Relaxed structures: In0.375Ga0.625As0.3125P0.6875/In0.125Al0.875P on GaAs(001)

Each layer is strained to the substrate's lattice, and an alloy is one quasirandom cell.

A superlattice of the two layers (Al20As6Ga15In13P42), relaxed in r2SCAN:
96
Lattice="7.9917 0 0 0 7.9917 0 0 0 33.1709" pbc="T T T"
Ga 0.022 4.064 0.689
Ga 3.974 4.06 0.71
In 0.017 7.935 0.727
Ga 3.976 7.91 0.688
P 2.001 4.123 2.043
P 5.989 4.104 1.986
P 2.122 7.866 2.133
P 5.868 7.881 2.091
In 5.913 2.032 3.438
In 2.078 2.024 3.465
Ga 2.037 5.968 3.525
Ga 5.952 5.957 3.473
P 7.974 5.998 4.758
As 7.981 1.971 4.947
P 4.011 5.899 4.905
P 4.007 2.098 5.074
Ga 4.004 4.037 6.389
In 7.986 4.081 6.402
In 4.037 7.957 6.438
In 7.945 7.885 6.451
As 2.1 4.029 7.915
As 5.892 4.023 7.925
As 1.993 7.973 8.034
P 5.993 7.971 8.045
Ga 6.005 1.991 9.323
Ga 1.985 2.04 9.354
Ga 2.031 5.965 9.392
Ga 5.959 6.007 9.356
P 7.982 5.896 10.618
P 7.981 2.106 10.662
P 4.004 6.002 10.717
As 4.005 1.981 10.77
Ga 7.978 4.035 12.06
Ga 4.008 4.074 12.076
Ga 3.998 7.899 12.131
In 7.989 7.969 12.069
P 2.011 4.09 13.367
P 5.979 4.094 13.401
P 2.085 7.887 13.501
P 5.905 7.879 13.517
Ga 2.023 5.945 14.845
In 2.079 2.033 14.851
In 5.91 2.026 14.865
Ga 5.964 5.948 14.886
P 0.019 5.883 16.148
P 3.97 5.963 16.259
As 0.003 2.099 16.364
P 3.99 2.004 16.496
Al 3.977 4.049 17.7
Al 0.022 4.099 17.706
In 0.028 7.885 17.692
Al 3.972 7.924 17.673
P 5.993 4.14 18.975
P 5.89 7.86 19.044
P 2.002 4.036 19.072
P 2.105 7.965 19.144
Al 2.014 2.015 20.402
In 5.984 2.018 20.377
Al 2.021 5.986 20.458
Al 5.973 5.984 20.452
P 0.095 1.999 21.802
P 3.905 2.008 21.826
P 0 5.997 21.758
P 3.998 5.985 21.796
Al 0.016 4.005 23.097
Al 3.985 4.001 23.108
Al 0.015 7.986 23.1
Al 3.984 7.988 23.112
P 5.999 0.006 24.418
P 2.008 4.004 24.421
P 5.987 3.992 24.4
P 1.995 7.987 24.44
Al 2.011 2.011 25.738
Al 5.983 2.01 25.736
Al 2.011 5.985 25.733
Al 5.981 5.984 25.73
P 0.002 2.092 27.014
P 0.01 5.902 27.001
P 3.997 1.99 27.086
P 3.985 6.004 27.072
Al 0.019 4.004 28.412
Al 3.984 4.004 28.386
In 0.021 7.987 28.435
Al 3.981 7.985 28.429
P 5.982 4.077 29.673
P 2.02 3.982 29.759
P 5.894 7.912 29.806
P 2.102 0.018 29.89
Al 2.025 5.96 31.11
Al 5.965 5.955 31.111
Al 2.034 2.037 31.181
In 5.957 2.04 31.186
P 0.002 5.906 32.369
P 0.102 2.095 32.549
P 3.991 5.966 32.458
P 3.893 2.009 32.655
